Relaxed surfaces of CoFeLa2Sr2O8 (Cmmm)

Miller indices refer to the conventional cell with roughly a = 12.5 Å, b = 5.4 Å, c = 5.4 Å. A slab's termination, or an adsorbate's site, needn't be the most stable one. Unless it was free, the lattice is the bulk crystal's, which may come from another functional.

A (100) slab (4 Co, 4 Fe, 8 La, 32 O and 8 Sr atoms), relaxed in r2SCAN:
56
Lattice="5.4168 0 0 0 10.8344 0 0 0 25.9673" pbc="T T F"
O 2.935 2.671 7.752
O 2.935 8.086 7.751
O 5.348 0.091 7.867
O 5.35 5.507 7.867
La 5.294 2.642 8.1
Sr 2.709 5.41 8.076
La 5.294 8.058 8.1
Sr 2.71 10.828 8.075
O 1.281 4.034 9.718
O 1.281 9.451 9.715
Co 0.002 0 9.813
O 1.304 1.362 9.781
Fe 2.694 2.712 9.819
Co 0.002 5.418 9.814
O 1.304 6.78 9.782
Fe 2.695 8.13 9.818
O 4.133 1.379 9.914
O 4.116 4.053 9.855
O 4.132 6.796 9.913
O 4.116 9.469 9.854
Sr 2.709 0 11.581
La 0.054 2.73 11.602
Sr 2.709 5.417 11.582
La 0.054 8.146 11.601
O 2.569 2.74 11.888
O 0.059 5.374 11.906
O 2.569 8.157 11.887
O 0.06 10.789 11.906
O 2.86 0.031 14.027
O 5.369 2.663 14.009
O 2.86 5.449 14.028
O 5.368 8.08 14.009
La 5.374 0.02 14.313
Sr 2.719 2.707 14.335
La 5.374 5.438 14.314
Sr 2.719 8.125 14.334
O 1.296 4.087 16.001
O 1.296 9.504 16.001
Fe 2.733 0.003 16.097
O 1.312 1.343 16.059
Co 0.01 2.708 16.101
O 4.124 4.071 16.134
Fe 2.734 5.421 16.098
O 1.312 6.76 16.061
Co 0.009 8.126 16.102
O 4.124 9.488 16.133
O 4.147 1.325 16.198
O 4.147 6.743 16.2
Sr 2.718 2.701 17.84
La 0.134 5.348 17.815
Sr 2.719 8.119 17.84
La 0.134 10.767 17.815
O 0.079 2.798 18.048
O 0.079 8.217 18.049
O 2.494 5.377 18.164
O 2.493 10.795 18.163

A (111) slab (6 Co, 6 Fe, 12 La, 48 O and 12 Sr atoms, net moment 2 μB), relaxed in r2SCAN with the first 28 atoms held:
84
Lattice="8.6856 0 0 1.4497 11.4902 0 0 0 26.0793" pbc="T T F"
O 5.765 0.068 11.481
Co 6.997 1.49 11.536
Fe 0.845 4.363 11.536
O 2.147 5.813 11.481
Co 3.379 7.235 11.536
Fe 5.913 10.108 11.536
O 8.229 2.912 11.592
O 4.611 8.658 11.592
O 8.458 0.202 12.136
O 2.315 3.066 12.139
O 4.84 5.947 12.136
O 7.383 8.811 12.139
Sr 4.064 1.524 12.857
La 6.586 4.406 12.852
Sr 9.132 7.269 12.857
La 2.968 10.152 12.852
O 6.621 1.9 13.335
O 3.003 7.645 13.335
O 9.063 4.699 13.399
O 5.445 10.444 13.399
La 0.411 2.192 13.882
Sr 2.933 5.075 13.877
La 5.479 7.937 13.882
Sr 8.001 10.82 13.877
O 2.158 0.652 14.598
O 4.683 3.532 14.595
O 7.225 6.397 14.598
O 9.75 9.277 14.595
O 0.386 2.145 7.712
O 5.518 7.941 7.731
O 2.901 5.191 7.78
O 7.928 10.847 7.792
Co 1.886 3.392 7.891
Fe 8.087 0.542 7.975
Fe 4.474 6.3 7.981
Co 6.988 9.142 7.982
O 3.307 2.37 8.81
O 5.622 5.144 8.842
O 8.296 8.114 8.788
O 1.988 10.87 8.841
Sr 7.447 3.651 9.249
La 4.876 0.815 9.3
La 1.267 6.519 9.298
Sr 3.817 9.398 9.251
O 6.268 9.805 9.534
O 7.281 1.189 9.612
O 1.17 4.128 9.57
O 3.661 6.958 9.616
Sr 1.282 1.475 10.233
La 3.797 4.268 10.246
Sr 6.323 7.185 10.28
La 8.887 10.046 10.3
O 4.506 11.389 10.837
O 5.54 2.764 10.946
O 8.091 5.676 10.913
O 1.914 8.517 10.948
O 7.414 3.746 15.127
O 3.794 9.459 15.123
O 4.864 0.776 15.185
Co 8.669 5.118 15.217
O 1.227 6.498 15.158
Co 5.059 10.857 15.212
Fe 6.071 2.276 15.253
Fe 2.469 8.049 15.259
O 7.672 1.017 15.651
O 1.39 3.832 15.67
O 4.01 6.704 15.674
O 6.477 9.563 15.662
La 3.097 2.257 16.682
Sr 5.72 5.21 16.678
La 8.164 8.056 16.681
Sr 2.126 10.967 16.682
O 8.41 5.405 17.007
O 4.801 11.147 17.085
O 5.812 2.443 17.164
O 2.181 8.169 17.163
La 2.139 5.777 17.338
La 5.71 0.034 17.357
Sr 8.238 2.921 17.396
Sr 4.63 8.692 17.395
O 3.617 4.337 17.722
O 8.684 10.097 17.713
O 1.332 1.594 17.771
O 6.408 7.327 17.763

A (311) slab (8 Co, 8 Fe, 16 La, 64 O and 16 Sr atoms), relaxed in r2SCAN:
112
Lattice="10.2364 0 0 1.6363 12.6801 0 0 0 26.9499" pbc="T T F"
O 7.629 0.543 7.851
O 3.329 6.883 7.851
O 3.373 2.144 8.34
O 0.963 5.393 8.284
O 9.309 8.484 8.34
O 6.899 11.733 8.284
Sr 3.165 4.565 8.75
Sr 9.101 10.905 8.75
La 5.446 1.135 8.758
La 1.146 7.476 8.758
O 5.483 5.934 9.108
O 11.42 12.274 9.108
Co 8.511 1.101 9.229
O 7.446 2.82 9.168
Co 4.211 7.441 9.229
O 3.146 9.16 9.168
Sr 9.699 4.219 9.533
Fe 6.391 4.331 9.483
Sr 5.399 10.559 9.533
Fe 2.091 10.671 9.483
La 1.804 1.212 9.572
La 7.741 7.552 9.572
O 9.768 1.896 10.456
O 7.643 5.235 10.549
O 5.468 8.236 10.456
O 3.343 11.575 10.549
O 1.787 3.505 10.695
O 7.724 9.845 10.695
O 3.953 0.341 10.786
O 7.434 0.339 10.774
O 5.262 3.706 10.823
O 3.134 6.679 10.774
O 9.889 6.681 10.786
O 11.199 10.046 10.822
Sr 7.566 2.771 11.853
La 5.367 6.01 11.872
Sr 3.266 9.111 11.853
La 11.303 12.35 11.872
O 1.602 1.037 12.052
Fe 0.521 2.663 12.06
O 9.669 4.267 12.111
Co 8.62 5.829 12.07
O 7.538 7.377 12.052
Fe 6.458 9.003 12.06
O 5.369 10.607 12.111
Co 4.32 12.169 12.07
La 1.566 5.681 12.235
La 7.502 12.021 12.235
Sr 3.741 2.539 12.303
Sr 9.678 8.879 12.303
O 9.482 1.757 13.365
O 7.326 4.97 13.396
O 5.182 8.097 13.365
O 3.026 11.31 13.396
O 3.749 0.148 13.468
O 1.578 3.462 13.482
O 9.685 6.488 13.468
O 7.515 9.802 13.482
O 6.082 1.853 13.585
O 3.938 4.981 13.554
O 1.782 8.194 13.585
O 9.874 11.321 13.554
Sr 1.586 1.071 14.647
Sr 7.523 7.412 14.647
La 9.698 4.27 14.715
La 5.398 10.61 14.715
O 1.595 5.684 14.839
O 7.531 12.024 14.839
Fe 4.806 0.947 14.89
O 3.725 2.574 14.898
Co 2.644 4.122 14.879
Fe 10.743 7.287 14.89
O 9.662 8.914 14.898
Co 8.58 10.462 14.879
Sr 7.998 0.839 15.097
La 5.897 3.94 15.078
Sr 3.698 7.179 15.097
La 1.597 10.281 15.078
O 6.002 6.245 16.127
O 1.702 12.585 16.127
O 1.375 3.27 16.164
O 8.13 3.272 16.176
O 3.83 9.612 16.176
O 7.311 9.61 16.164
O 3.54 0.106 16.254
O 9.477 6.446 16.254
O 3.621 4.716 16.401
O 9.557 11.056 16.401
O 5.796 1.715 16.493
O 1.496 8.055 16.494
La 3.523 2.399 17.378
Sr 1.565 5.731 17.417
La 9.46 8.739 17.378
Sr 7.501 12.071 17.417
Fe 4.873 5.62 17.467
Fe 10.81 11.96 17.467
Co 7.053 2.51 17.721
Co 2.753 8.85 17.721
O 8.118 0.79 17.781
O 5.78 4.017 17.842
O 3.818 7.13 17.781
O 1.48 10.357 17.842
La 10.118 2.475 18.192
Sr 8.099 5.386 18.2
La 5.818 8.815 18.192
Sr 3.799 11.726 18.2
O 1.954 1.467 18.61
O 7.891 7.807 18.61
O 10.301 4.557 18.666
O 6.001 10.898 18.666
O 7.935 3.067 19.099
O 3.635 9.407 19.099

A (221) slab (10 Co, 10 Fe, 20 La, 80 O and 20 Sr atoms), relaxed in r2SCAN with the first 56 atoms held:
140
Lattice="12.7853 0 0 -4.9157 12.6578 0 0 0 27.8417" pbc="T T F"
O 6.624 3.102 11.982
O 4.166 9.431 11.982
Sr -0.844 6.015 12.096
Sr -3.302 12.344 12.096
O 6.136 0.323 12.202
La 10.77 0.972 12.231
O 11.293 3.47 12.174
O 3.679 6.652 12.202
La 8.312 7.301 12.231
O 8.835 9.799 12.174
O 3.288 3.908 12.335
O 0.83 10.237 12.335
Fe 7.622 1.472 12.725
Fe 5.164 7.801 12.725
O 9.498 5.365 13.115
O 7.041 11.694 13.115
La 4.474 1.972 13.219
O 9.108 2.621 13.249
La 2.017 8.301 13.219
O 6.65 8.95 13.249
O 1.493 5.803 13.277
O -0.964 12.132 13.277
Sr 0.845 3.258 13.354
Sr -1.612 9.587 13.354
O 6.163 6.171 13.469
O 3.705 12.5 13.469
Co 10.491 3.745 13.854
Co 8.033 10.074 13.854
O 2.034 1.319 14.239
O -0.424 7.648 14.239
O 6.703 1.688 14.431
Sr 7.351 4.233 14.354
O 4.245 8.016 14.431
Sr 4.893 10.562 14.354
O -0.911 4.869 14.46
La 3.722 5.518 14.489
O -3.369 11.198 14.46
La 1.264 11.847 14.489
O 11.484 2.126 14.593
O 9.026 8.455 14.593
Fe 0.574 6.019 14.983
Fe -1.883 12.347 14.983
O 4.909 3.583 15.373
O 2.451 9.911 15.373
La 12.67 0.19 15.477
O 4.518 0.839 15.506
O 9.689 4.021 15.534
La 10.212 6.519 15.477
O 2.06 7.168 15.506
O 7.231 10.35 15.534
Sr 9.041 1.476 15.612
Sr 6.583 7.804 15.612
O 1.573 4.389 15.726
O -0.885 10.718 15.726
Co 5.901 1.963 16.112
Co 3.443 8.292 16.112
O 2.234 1.019 8.338
O -0.223 7.347 8.338
O 0.424 3.204 8.727
O -2.034 9.532 8.727
Sr -0.05 0.725 8.807
Sr -2.508 7.054 8.807
La 0.81 5.545 8.873
La -1.648 11.874 8.873
O 4.82 3.211 9.357
O 2.362 9.54 9.357
O 10.592 2.342 9.545
O 8.134 8.67 9.545
Co 9.7 0.831 9.568
Co 7.242 7.16 9.568
La 2.739 2.799 9.838
O 3.016 5.401 9.811
La 0.281 9.128 9.838
O 0.559 11.73 9.811
Sr 6.113 1.455 9.941
O -1.612 5.013 9.904
Sr 3.656 7.784 9.941
O -4.07 11.342 9.904
O 7.953 5.627 10.127
O 5.495 11.955 10.127
Fe -0.575 3.313 10.317
Fe -3.033 9.641 10.317
O 8.436 1.293 10.874
O 5.978 7.622 10.874
O 3.738 0.804 10.995
La 9.171 3.847 10.952
Sr 5.327 4.917 10.97
O 1.28 7.133 10.995
La 6.713 10.176 10.952
Sr 2.869 11.246 10.97
O 0.885 4.379 11.08
O -1.573 10.708 11.08
O 0.086 1.529 11.177
O -2.372 7.858 11.177
Co 2.277 5.539 11.583
Co -0.181 11.868 11.583
Sr 2.799 2.479 16.534
Sr 0.341 8.808 16.534
O 8.004 5.838 16.574
O 5.546 12.167 16.574
O 7.291 3.091 16.701
La -0.882 3.695 16.681
O 4.833 9.42 16.701
La -3.339 10.024 16.681
O 6.874 0.299 16.759
O -0.23 6.147 16.781
O 4.417 6.628 16.759
O -2.688 12.476 16.781
Fe 8.827 4.151 17.287
Fe 6.369 10.479 17.287
O 0.234 1.807 17.397
O -2.224 8.136 17.397
O 5.102 2.069 17.846
O 9.851 2.666 17.788
La 5.621 4.816 17.796
Sr 2.082 5.959 17.789
O 2.644 8.398 17.846
O 7.393 8.995 17.788
La 3.163 11.145 17.796
Sr -0.376 12.288 17.789
O 10.433 5.448 18.084
O 7.975 11.777 18.084
Co 1.301 0.454 18.33
Co -1.156 6.783 18.33
O 3.428 4.114 18.564
O 0.97 10.442 18.564
Sr 10.85 0.539 18.821
O 7.988 4.369 18.836
Sr 8.392 6.868 18.821
O 5.53 10.698 18.836
La 7.285 2.005 19.036
La 4.827 8.334 19.036
O 8.539 0.201 19.228
O 2.69 1.194 19.16
O 6.082 6.53 19.228
O 0.232 7.523 19.16
Fe 4.001 2.535 19.396
Fe 1.544 8.863 19.396
O 5.475 2.532 20.398
O 3.018 8.86 20.398

A (112) slab (6 Co, 6 Fe, 12 La, 48 O and 12 Sr atoms), relaxed in r2SCAN with the first 32 atoms held:
84
Lattice="6.7896 0 0 -2.467 11.3155 0 0 0 29.576" pbc="T T F"
O 2.708 3.489 12.046
O 4.03 1.054 12.186
Sr -0.876 6.818 12.244
Co 2.161 1.768 12.576
Sr 2.732 8.034 12.907
O 0.292 2.482 12.965
O 1.614 0.047 13.106
O 3.776 5.643 13.22
La 4.848 3.335 13.43
O 0.494 8.888 13.373
Fe -1.386 9.607 13.765
La 1.636 4.562 14.099
O 3.523 10.325 14.156
O 2.708 2.255 14.31
O 4.87 7.851 14.424
O -0.598 5.415 14.564
Sr 1.285 11.179 14.622
Co 4.323 6.129 14.954
Sr 0.57 1.079 15.285
O 2.454 6.843 15.343
O 3.776 4.408 15.484
O -0.853 10.004 15.598
O 5.122 1.934 15.751
La 0.219 7.697 15.808
Fe 3.242 2.652 16.143
O 1.362 3.371 16.534
La 3.797 8.923 16.477
O 4.87 6.616 16.688
O 2.708 0.896 16.801
O 1.563 9.777 16.942
Sr -0.876 4.225 17
Co -0.306 10.491 17.332
Co 1.546 4.255 8.02
O 1.729 2.493 8.224
O 0.319 5.598 8.166
O 3.551 8.099 8.392
Sr 2.762 10.604 8.352
La 4.928 6.193 8.764
O 3.051 0.081 8.948
Fe 1.219 0.869 9.034
O 2.829 4.898 9.204
O 6.026 1.423 9.458
La 1.614 7.156 9.501
O -1.943 10.43 9.577
Sr 3.799 2.381 9.818
O -0.648 7.93 9.883
Co 4.289 8.709 10.141
Sr 0.506 3.563 10.595
O 2.446 9.424 10.559
O 3.762 6.994 10.774
O 1.577 1.312 10.856
O 5.1 4.546 10.88
La 0.185 10.274 11.027
Fe 3.273 5.209 11.381
O 1.357 5.913 11.612
La 6.256 0.179 11.73
O -1.946 9.214 11.883
Sr 2.74 5.473 17.648
O -2.183 11.161 17.715
O -0.806 8.766 17.89
O 3.822 3.016 17.971
La 4.854 0.703 18.195
O 0.469 6.272 18.152
Fe -1.45 7.082 18.579
O 3.486 7.833 18.752
La 1.686 2.022 18.887
O 0.295 10.973 19.021
O 4.837 5.228 19.085
O -0.578 2.769 19.293
Co 4.375 3.518 19.725
Sr 1.277 8.57 19.664
O 2.52 4.235 19.978
Sr -1.915 9.83 20.106
O 3.817 1.795 20.313
La 0.304 5.219 20.376
O -1.091 7.371 20.446
O 2.554 10.875 20.543
Fe 3.135 0.111 20.859
O 1.389 0.851 20.994
La 3.787 6.028 21.158
O 1.734 6.709 21.281
O 5.152 4.065 21.465
O 0.21 9.958 21.547
Sr 5.923 1.693 21.552

A (201) slab (6 Co, 6 Fe, 12 La, 48 O and 12 Sr atoms), relaxed in r2SCAN with the first 36 atoms held:
84
Lattice="8.6856 0 0 3.379 10.294 0 0 0 27.8996" pbc="T T F"
Sr 2.375 2.072 11.838
Sr 4.064 7.218 11.838
O 4.076 0.07 11.907
O 4.931 2.676 11.907
O 5.765 5.217 11.907
O 6.621 7.823 11.907
La 7.408 3.27 12.083
La 9.097 8.417 12.083
O 6.769 0.629 12.272
O 8.458 5.776 12.272
Fe 4.463 4.237 12.977
Fe 6.153 9.384 12.977
O 9.154 2.697 13.682
O 10.843 7.844 13.682
La 8.515 0.056 13.871
La 10.204 5.203 13.871
O 2.306 0.651 14.048
O 3.161 3.257 14.048
O 3.995 5.798 14.048
O 4.851 8.404 14.048
Sr 4.862 1.255 14.116
Sr 6.551 6.402 14.116
O 5.933 3.754 14.323
O 7.623 8.901 14.323
Co 1.929 2.218 15.02
Co 3.619 7.365 15.02
O 6.611 0.681 15.718
O 8.301 5.828 15.718
Sr 7.682 3.18 15.925
Sr 9.372 8.327 15.925
O 0.698 1.179 15.993
O 1.553 3.785 15.993
O 2.387 6.326 15.993
O 3.242 8.932 15.993
La 4.029 4.379 16.17
La 5.719 9.526 16.17
O 8.721 2.818 7.427
O 10.41 7.965 7.427
La 2.097 2.331 8.098
La 3.787 7.478 8.098
O 2.964 4.416 8.451
O 4.654 9.563 8.451
Fe 7.829 3.125 8.95
Fe 9.518 8.272 8.95
O 3.716 1.593 9.66
O 5.405 6.74 9.66
O 6.507 2.161 9.832
O 8.197 7.308 9.832
La 4.774 4.13 9.887
O 7.372 4.683 9.855
La 6.463 9.277 9.887
O 9.061 9.83 9.855
Sr 8.182 0.173 10.029
Sr 9.871 5.32 10.029
O 9.343 2.625 10.103
O 11.033 7.772 10.103
Co 5.269 1.116 10.857
Co 6.959 6.263 10.857
O 2.996 4.727 11.54
O 4.686 9.874 11.54
O 3.389 1.707 16.302
O 5.078 6.854 16.302
Fe 8.118 0.215 17.222
Fe 9.808 5.362 17.222
O 5.687 3.697 17.772
O 7.373 8.838 17.773
La 5.134 1.131 18.128
O 8.591 4.253 18.147
La 6.823 6.275 18.125
O 10.279 9.4 18.147
O 7.588 1.765 18.243
Sr 1.594 2.35 18.165
O 2.797 4.897 18.207
O 9.279 6.912 18.244
Sr 3.282 7.497 18.164
O 4.486 10.043 18.207
Co 7.146 3.421 18.908
Co 8.834 8.568 18.906
O 3.59 2.006 19.469
O 5.277 7.146 19.469
Sr 4.255 4.289 19.955
Sr 5.943 9.428 19.954
O 6.631 4.552 20.085
O 8.318 9.702 20.081

A (001) slab (4 Co, 4 Fe, 8 La, 32 O and 8 Sr atoms, net moment 2 μB), relaxed in r2SCAN with the first 24 atoms held:
56
Lattice="6.7896 0 0 -2.467 9.9347 0 0 0 26.4735" pbc="T T F"
Sr 5.199 0.692 11.818
O 2.961 1.665 11.818
Fe 1.081 2.484 11.818
O -0.8 3.302 11.818
Sr 3.752 4.275 11.818
Sr 0.57 5.66 11.818
O 5.122 6.633 11.818
Fe 3.242 7.451 11.818
O 1.362 8.269 11.818
Sr -0.876 9.243 11.818
O 0.547 1.257 13.237
O 1.614 3.71 13.237
O 2.708 6.225 13.237
O 3.776 8.677 13.237
Co 0 0 14.526
O 4.921 0.813 14.526
La 2.686 1.785 14.526
La -0.525 3.182 14.526
O 4.03 4.154 14.526
Co 2.161 4.967 14.526
O 0.292 5.781 14.526
La 4.848 6.752 14.526
La 1.636 8.15 14.526
O -0.598 9.121 14.526
O 0.644 1.599 7.967
O 2.886 6.545 8.027
Co 0.006 0.077 9.014
O 4.877 0.802 9.126
O 4.008 4.229 9.145
Co 2.235 5.118 9.103
O 0.377 5.845 9.138
O -0.578 9.108 9.121
La 2.612 1.636 9.168
La -0.638 3.048 9.186
La 4.894 6.701 9.18
La 1.602 8.128 9.163
O 1.568 3.657 10.155
O 3.756 8.592 10.229
O 2.702 6.154 10.541
O 0.527 1.224 10.551
O 1.609 3.687 15.729
O 3.763 8.637 15.709
O 0.53 1.186 15.905
O 2.683 6.194 15.977
O 2.886 1.6 17.05
O -0.779 3.221 17.038
O 4.971 6.662 17.105
O 1.473 8.17 17.107
Sr 5.148 0.741 17.169
Sr 3.799 4.227 17.223
Sr 0.49 5.655 17.234
Fe 3.293 7.572 17.206
Sr -0.801 9.232 17.17
Fe 1.166 2.674 17.271
O 1.71 3.956 18.427
O 3.805 8.739 18.358

A (110) slab (8 Co, 8 Fe, 16 La, 64 O and 16 Sr atoms), relaxed in r2SCAN:
112
Lattice="6.7896 0 0 0 10.8335 0 0 0 35.5094" pbc="T T F"
Co 1.717 0 8.246
O 6.75 0 8.191
Sr 0.66 2.969 8.618
Sr 0.66 7.864 8.618
O 2.821 1.34 8.819
O 2.821 9.494 8.819
O 0.169 5.417 9.041
O 2.806 4.091 9.13
O 2.806 6.743 9.13
La 4.838 0 9.494
O 5.241 2.677 9.611
O 5.241 8.156 9.611
La 4.813 5.417 9.693
Fe 3.354 2.712 10.173
Fe 3.354 8.122 10.173
La 1.658 5.417 10.948
O 1.39 2.595 11.012
O 1.39 8.239 11.012
La 1.679 0 11.188
O 3.783 1.284 11.453
O 3.783 9.549 11.453
O 3.766 4.097 11.575
O 3.766 6.737 11.575
O 6.217 0 11.982
Sr 5.933 2.705 12.084
O 6.211 5.417 12.06
Sr 5.933 8.129 12.084
Co 4.356 0 12.742
Co 4.328 5.417 12.817
Sr 2.749 2.725 13.454
Sr 2.749 8.109 13.454
O 2.438 0 13.552
O 2.458 5.417 13.657
O 4.872 1.286 14.018
O 4.872 9.548 14.018
O 4.859 4.122 14.069
O 4.859 6.711 14.069
O 0.501 2.7 14.442
O 0.501 8.134 14.442
La 0.209 0 14.597
La 0.226 5.417 14.553
Fe 5.406 2.71 15.268
Fe 5.406 8.124 15.268
La 3.793 0 15.967
La 3.799 5.417 15.974
O 3.528 2.677 16.088
O 3.528 8.156 16.088
O 5.942 1.288 16.489
O 5.938 4.122 16.505
O 5.938 6.712 16.505
O 5.942 9.545 16.489
O 1.57 0 16.929
O 1.577 5.417 16.965
Sr 1.289 2.71 17.06
Sr 1.289 8.123 17.06
Co 6.474 0 17.754
Co 6.495 5.417 17.755
Sr 4.89 2.707 18.449
Sr 4.89 8.127 18.449
O 4.602 0 18.545
O 4.61 5.417 18.581
O 0.241 1.295 19.005
O 0.237 4.129 19.021
O 0.237 6.705 19.021
O 0.241 9.539 19.005
O 2.651 2.739 19.421
O 2.651 8.094 19.421
La 2.38 0 19.535
La 2.386 5.417 19.542
Fe 0.774 2.707 20.241
Fe 0.774 8.127 20.241
La 5.971 5.417 20.912
La 5.953 0 20.957
O 5.678 2.717 21.068
O 5.678 8.117 21.068
O 1.32 1.295 21.441
O 1.32 9.539 21.441
O 1.307 4.131 21.492
O 1.307 6.702 21.492
O 3.721 0 21.853
O 3.741 5.417 21.958
Sr 3.43 2.692 22.055
Sr 3.43 8.141 22.055
Co 1.851 0 22.692
Co 1.823 5.417 22.767
Sr 0.246 2.712 23.426
Sr 0.246 8.121 23.426
O 6.758 0 23.45
O 6.752 5.417 23.527
O 2.413 1.32 23.934
O 2.413 9.513 23.934
O 2.396 4.133 24.057
O 2.396 6.701 24.057
La 4.5 5.417 24.321
O 4.789 2.822 24.497
O 4.789 8.011 24.497
La 4.521 0 24.561
Fe 2.825 2.705 25.336
Fe 2.825 8.128 25.336
La 1.366 0 25.817
O 0.938 2.739 25.898
O 0.938 8.095 25.898
La 1.341 5.417 26.016
O 3.373 1.326 26.38
O 3.373 9.508 26.38
O 6.01 0 26.469
O 3.357 4.077 26.69
O 3.357 6.757 26.69
Sr 5.519 2.448 26.892
Sr 5.519 8.386 26.892
Co 4.461 5.417 27.263
O 6.219 5.417 27.317

A (132) slab (8 Co, 8 Fe, 16 La, 64 O and 16 Sr atoms), relaxed in r2SCAN with the first 42 atoms held:
112
Lattice="8.6856 0 0 -3.8578 14.1011 0 0 0 27.3651" pbc="T T F"
Fe 0.845 2.312 11.549
O 2.315 0.903 11.794
La 0.172 8.16 11.759
O 2.147 3.727 11.872
O 0.137 10.706 11.944
O 1.918 6.486 12.051
Sr 0.207 13.329 12.087
Co 3.379 5.086 12.295
O 4.84 3.686 12.539
Sr 2.694 10.945 12.503
O 2.763 13.568 12.646
O 4.611 6.445 12.717
La 6.586 2.013 12.831
O 4.443 9.269 12.795
Fe 5.913 7.86 13.041
O -1.303 6.451 13.286
La -3.446 13.708 13.25
O 0.377 2.153 13.435
O -1.471 9.275 13.364
O -1.7 12.035 13.542
Sr 0.446 4.775 13.579
Co -0.239 10.634 13.786
Sr 2.933 2.392 13.994
O 1.222 9.234 14.031
O 3.003 5.015 14.138
O 0.993 11.993 14.209
O 4.683 0.716 14.287
La 2.968 7.561 14.323
Fe 2.295 13.408 14.532
La 5.479 5.155 14.742
O 3.765 12 14.778
O 7.455 0.722 14.855
O 5.445 7.701 14.927
O 7.225 3.481 15.034
Sr 5.514 10.324 15.07
Co 0.001 2.081 15.278
O 1.462 0.681 15.522
Sr -0.684 7.94 15.486
O -0.615 10.563 15.629
O 1.233 3.44 15.701
O 1.065 6.264 15.778
La -0.649 13.109 15.814
O 2.936 4.282 7.815
Co 2.442 2.592 7.977
O 1.365 11.099 8.079
Sr 0.932 8.471 8.172
O 3.216 0.985 8.332
La 0.998 13.467 8.549
Fe 4.38 5.279 8.603
O 2.431 6.835 8.707
O 5.523 6.731 8.836
O 3.514 13.659 8.815
La 3.54 11.075 9.033
O 5.532 3.758 9.064
Sr 7.369 2.232 9.218
O 5.245 9.52 9.346
O 1.183 2.542 9.377
Co -2.04 8.111 9.369
O -0.464 6.86 9.618
Sr -2.577 13.992 9.568
La 1.353 5.213 9.748
O -0.757 9.482 9.669
O -0.736 12.411 9.83
Fe 0.522 10.868 9.99
O 2.065 9.511 10.258
La 3.881 2.635 10.404
O 3.734 5.147 10.424
O 1.923 12.258 10.449
O 5.584 0.899 10.546
Sr 3.805 7.755 10.549
Co 3.167 13.625 10.763
Sr 6.364 5.408 10.972
O 4.611 12.23 11.009
O 8.28 0.863 11.163
O 6.394 7.981 11.198
O -0.698 3.598 11.282
La -2.348 10.541 11.364
Fe 2.519 4.812 16.071
O 4.148 3.537 16.179
La 1.813 10.683 16.268
O 3.794 6.3 16.372
O 1.792 13.3 16.375
O 3.583 9.049 16.532
Sr 5.751 1.784 16.606
Co 5.022 7.64 16.816
Sr 4.356 13.491 16.981
O -0.346 1.935 17.079
O 6.439 6.259 17.072
O -2.42 9.038 17.13
O -2.556 11.836 17.275
La -0.351 4.561 17.578
Fe -1.027 10.424 17.636
O 0.295 8.969 17.716
La 1.994 2.07 17.785
O 0.223 11.845 17.932
O 3.754 0.336 17.967
O 2.265 4.564 17.978
Sr 2.044 7.201 18.032
O 2.921 11.746 18.222
Co 1.527 13.178 18.204
Sr 4.713 4.872 18.305
La 4.623 10.164 18.534
O 6.538 3.176 18.61
O 6.555 0.43 18.726
O 4.616 7.613 18.74
Fe 7.805 1.769 18.949
O 0.612 0.468 19.037
O 0.006 6.304 19.049
La -1.517 7.798 19.04
O 0.325 2.979 19.359
Sr -1.572 12.882 19.357
O -1.899 10.304 19.471
